Relaxed structures: P4/nmm NaMgAs(001) on P42/nmc ZrO2(001)

5 cells of NaMgAs(001) on 8 of ZrO2(001), with [2-10] along [110]; the film is strained by +4.2% and +4.2% in the plane and −2.4% along its normal. The learned potential PET-MAD placed the film on the substrate, for up to three pairs of terminations. DFT then relaxed up to 6 Å on each side of the interface, with the rest of the substrate held and the rest of the film rigid, and the same atoms of each slab alone.

The interface (30 As, 30 Mg, 30 Na, 112 O and 56 Zr atoms), relaxed in r2SCAN+rVV10:
258
Lattice="7.1917 7.1917 0 -7.1917 7.1917 0 0 0 51.84" pbc="T T F"
O -1.817 3.604 6.69
O 1.779 3.603 6.69
O -5.413 7.199 6.69
O -1.817 7.199 6.69
O 1.779 7.199 6.69
O 5.375 7.199 6.69
O -1.817 10.795 6.69
O 1.779 10.795 6.69
Zr 1.781 1.804 7.637
Zr -1.815 5.4 7.637
Zr 1.781 5.4 7.637
Zr 5.377 5.4 7.637
Zr -1.815 8.995 7.637
Zr 1.781 8.995 7.637
Zr 5.377 8.995 7.637
Zr 1.781 12.591 7.637
O -0.016 1.808 8.575
O -3.612 5.404 8.575
O -0.016 5.404 8.575
O 3.58 5.404 8.575
O -3.612 9 8.575
O -0.016 9 8.575
O 3.58 9 8.575
O -0.016 12.596 8.575
O -1.815 3.605 9.307
O 1.781 3.605 9.307
O -5.41 7.201 9.307
O -1.815 7.201 9.307
O 1.781 7.201 9.307
O 5.377 7.201 9.307
O -1.815 10.796 9.307
O 1.781 10.796 9.307
Zr -0.019 3.597 10.277
Zr 3.577 3.597 10.277
Zr -3.615 7.193 10.277
Zr -0.019 7.193 10.277
Zr 3.577 7.193 10.277
Zr 7.173 7.193 10.277
Zr -0.019 10.789 10.277
Zr 3.577 10.789 10.277
O -0.007 1.799 11.282
O -3.602 5.395 11.282
O -0.007 5.395 11.282
O 3.589 5.395 11.282
O -3.602 8.991 11.282
O -0.007 8.991 11.282
O 3.589 8.991 11.282
O -0.007 12.587 11.282
O -1.8 3.596 11.887
O 1.796 3.596 11.887
O -5.395 7.192 11.887
O -1.8 7.192 11.887
O 1.796 7.192 11.887
O 5.392 7.192 11.887
O -1.8 10.788 11.887
O 1.796 10.788 11.887
Zr -1.798 1.798 12.896
Zr 1.798 1.798 12.896
Zr -5.394 5.394 12.896
Zr -1.798 5.394 12.896
Zr 1.798 5.394 12.896
Zr 5.394 5.394 12.896
Zr -1.798 8.99 12.896
Zr 1.798 8.99 12.896
O 0 1.798 13.938
O -3.596 5.394 13.938
O 0 5.394 13.938
O 3.596 5.394 13.938
O -3.596 8.99 13.938
O 0 8.99 13.938
O 3.596 8.99 13.938
O 0 12.585 13.938
O -1.798 3.596 14.456
O 1.798 3.596 14.456
O -5.394 7.192 14.456
O -1.798 7.192 14.456
O 1.798 7.192 14.456
O 5.394 7.192 14.456
O -1.798 10.787 14.456
O 1.798 10.787 14.456
Zr 0 0 15.497
Zr -3.596 3.596 15.497
Zr 0 3.596 15.497
Zr 3.596 3.596 15.497
Zr -3.596 7.192 15.497
Zr 0 7.192 15.497
Zr 3.596 7.192 15.497
Zr 0 10.787 15.497
O 0 1.798 16.538
O -3.596 5.394 16.538
O 0 5.394 16.538
O 3.596 5.394 16.538
O -3.596 8.99 16.538
O 0 8.99 16.538
O 3.596 8.99 16.538
O 0 12.585 16.538
O -1.798 3.596 17.057
O 1.798 3.596 17.057
O -5.394 7.192 17.057
O -1.798 7.192 17.057
O 1.798 7.192 17.057
O 5.394 7.192 17.057
O -1.798 10.787 17.057
O 1.798 10.787 17.057
Zr -1.798 1.798 18.098
Zr 1.798 1.798 18.098
Zr -5.394 5.394 18.098
Zr -1.798 5.394 18.098
Zr 1.798 5.394 18.098
Zr 5.394 5.394 18.098
Zr -1.798 8.99 18.098
Zr 1.798 8.99 18.098
O 0.003 1.745 19.13
O 3.6 5.316 19.1
O -3.589 5.38 19.103
O -0.005 5.476 19.088
O -3.612 9.011 19.106
O 0.015 8.97 19.105
O 3.587 9.062 19.119
O -0.019 12.626 19.117
O -1.764 3.575 19.708
O 1.749 3.584 19.687
O -1.808 7.231 19.666
O 1.816 7.208 19.687
O 5.329 7.253 19.745
O -1.803 10.755 19.709
O -5.387 7.124 19.772
O 1.759 10.897 19.771
Zr -3.576 3.641 20.674
Zr 3.562 3.594 20.7
Zr -3.546 7.129 20.698
Zr 0.002 7.231 20.693
Zr -0.051 10.913 20.747
Zr -0.028 14.349 20.701
Zr 0.015 3.488 20.755
Zr 3.539 7.313 20.771
O -0.033 5.35 21.62
O 3.433 5.453 21.646
O 0.046 1.689 21.744
O -3.357 5.37 21.657
O -3.765 8.898 21.665
O -0.045 9.109 21.672
O 3.229 9.127 21.673
O -0.501 12.655 21.66
O -1.709 7.21 22.325
O 1.732 3.523 22.37
O 1.618 7.272 22.378
O -2.125 10.791 22.403
O -1.766 3.472 22.479
O 5.046 7.353 22.569
O -5.532 6.953 22.706
O 1.605 11.063 22.701
Zr 1.646 5.398 23.18
Zr -1.804 5.376 23.288
Zr 5.101 5.441 23.338
Zr -5.375 8.882 23.326
Zr -1.851 8.995 23.256
Zr 1.665 9.119 23.314
Zr -1.824 1.826 23.611
Zr 1.651 12.599 24.008
O 3.293 5.331 24.305
O -3.46 5.548 24.344
O -0.015 5.456 24.267
O -3.571 8.707 24.261
O -0.159 9.247 24.271
O 3.433 9.177 24.326
O 0.055 1.671 24.378
O -0.42 12.46 24.373
Na -3.123 7.139 26.088
Na -0.68 10.818 26.106
Na 1.925 5.389 26.366
Na 0.162 1.165 26.546
Na 3.273 9.563 26.521
As 1.697 12.573 27.036
As -1.172 3.856 27.313
As 4.585 6.865 27.352
As 0.334 8.228 27.385
As -4.077 9.72 27.397
Mg -3.289 4.682 28.681
Mg -0.458 6.075 28.72
Mg -0.476 13.25 28.703
Mg 0.988 3.22 28.838
Mg 3.899 4.653 28.793
Mg -4.749 7.573 28.807
Mg -1.873 8.962 28.767
Mg 0.99 10.367 28.802
Mg 2.43 7.534 28.867
Mg 5.304 8.971 28.867
As 0.287 0.977 30.236
As -2.63 6.782 30.204
As 3.14 9.779 30.244
As -1.12 11.141 30.226
As 1.706 5.368 30.263
Na -1.165 3.935 31.303
Na 4.589 6.812 31.303
Na 0.274 8.25 31.303
Na -4.041 9.688 31.303
Na 1.712 12.565 31.303
Na 0.272 1.06 33.168
Na 1.711 5.375 33.168
Na -2.604 6.813 33.168
Na 3.149 9.69 33.168
Na -1.166 11.128 33.168
As -1.166 3.936 34.229
As 4.588 6.813 34.229
As 0.272 8.251 34.229
As -4.043 9.69 34.229
As 1.711 12.566 34.229
Mg 0.99 3.218 35.694
Mg -3.325 4.656 35.694
Mg 3.868 4.656 35.695
Mg -0.447 6.094 35.695
Mg -4.762 7.532 35.695
Mg 2.429 7.533 35.694
Mg -1.886 8.971 35.694
Mg 5.306 8.971 35.695
Mg 0.991 10.409 35.695
Mg -0.448 13.286 35.694
As 0.272 1.06 37.159
As 1.711 5.375 37.159
As -2.604 6.813 37.159
As 3.149 9.69 37.159
As -1.166 11.128 37.159
Na -1.165 3.935 38.22
Na 4.589 6.812 38.22
Na 0.274 8.25 38.22
Na -4.041 9.688 38.22
Na 1.712 12.565 38.22
Na 0.272 1.06 40.085
Na 1.711 5.375 40.085
Na -2.604 6.813 40.085
Na 3.149 9.69 40.085
Na -1.166 11.128 40.085
As -1.174 3.94 41.124
As 4.58 6.816 41.124
As 0.265 8.255 41.124
As -4.05 9.693 41.124
As 1.703 12.57 41.124
Mg 0.976 3.217 42.562
Mg -3.339 4.656 42.562
Mg 3.858 4.658 42.563
Mg -0.457 6.097 42.563
Mg -4.772 7.535 42.563
Mg 2.414 7.532 42.562
Mg -1.901 8.971 42.562
Mg 5.296 8.973 42.563
Mg 0.981 10.412 42.563
Mg -0.463 13.286 42.562
As 0.259 1.062 44.036
As 1.698 5.377 44.036
As -2.617 6.815 44.036
As 3.136 9.692 44.036
As -1.179 11.13 44.036
Na -1.173 3.941 44.934
Na 4.58 6.818 44.934
Na 0.265 8.256 44.934
Na -4.05 9.694 44.934
Na 1.703 12.571 44.934

The strained slab of P4/nmm NaMgAs(001) alone (30 As, 30 Mg and 30 Na atoms), relaxed in r2SCAN+rVV10:
90
Lattice="7.1917 7.1917 0 -7.1917 7.1917 0 0 0 32" pbc="T T F"
Na 0.254 1.092 6.701
Na 1.692 5.407 6.701
Na -2.623 6.845 6.701
Na 3.13 9.722 6.701
Na -1.185 11.16 6.701
As -1.187 3.967 7.62
As 4.567 6.844 7.62
As 0.252 8.282 7.62
As -4.063 9.721 7.62
As 1.69 12.597 7.62
Mg 0.971 3.248 9.103
Mg -3.344 4.687 9.103
Mg 3.848 4.686 9.103
Mg -0.467 6.125 9.103
Mg -4.782 7.563 9.103
Mg 2.41 7.563 9.103
Mg -1.905 9.002 9.103
Mg 5.286 9.002 9.103
Mg 0.971 10.44 9.103
Mg -0.467 13.317 9.103
As 0.252 1.091 10.547
As 1.69 5.406 10.547
As -2.625 6.844 10.547
As 3.128 9.721 10.547
As -1.187 11.159 10.547
Na -1.182 3.965 11.603
Na 4.572 6.841 11.603
Na 0.257 8.28 11.603
Na -4.058 9.718 11.603
Na 1.695 12.595 11.603
Na 0.255 1.089 13.469
Na 1.694 5.404 13.469
Na -2.621 6.843 13.469
Na 3.132 9.719 13.469
Na -1.183 11.158 13.469
As -1.183 3.966 14.53
As 4.57 6.843 14.53
As 0.255 8.281 14.53
As -4.06 9.719 14.53
As 1.694 12.596 14.53
Mg 0.973 3.247 15.994
Mg -3.342 4.686 15.994
Mg 3.851 4.685 15.995
Mg -0.464 6.124 15.995
Mg -4.779 7.562 15.995
Mg 2.412 7.562 15.994
Mg -1.903 9.001 15.994
Mg 5.289 9 15.995
Mg 0.974 10.439 15.995
Mg -0.465 13.316 15.994
As 0.255 1.089 17.46
As 1.694 5.404 17.46
As -2.621 6.843 17.46
As 3.132 9.719 17.46
As -1.183 11.158 17.46
Na -1.182 3.965 18.52
Na 4.572 6.841 18.52
Na 0.257 8.28 18.52
Na -4.058 9.718 18.52
Na 1.695 12.595 18.52
Na 0.255 1.089 20.386
Na 1.694 5.404 20.386
Na -2.621 6.843 20.386
Na 3.132 9.719 20.386
Na -1.183 11.158 20.386
As -1.191 3.969 21.425
As 4.563 6.846 21.425
As 0.248 8.284 21.425
As -4.067 9.723 21.425
As 1.686 12.6 21.425
Mg 0.959 3.247 22.862
Mg -3.356 4.685 22.862
Mg 3.841 4.688 22.863
Mg -0.474 6.126 22.863
Mg -4.789 7.565 22.863
Mg 2.397 7.562 22.862
Mg -1.918 9 22.862
Mg 5.279 9.003 22.863
Mg 0.964 10.441 22.863
Mg -0.48 13.315 22.862
As 0.242 1.092 24.336
As 1.681 5.407 24.336
As -2.634 6.845 24.336
As 3.119 9.722 24.336
As -1.196 11.16 24.336
Na -1.19 3.971 25.234
Na 4.563 6.847 25.234
Na 0.248 8.286 25.234
Na -4.067 9.724 25.234
Na 1.686 12.601 25.234
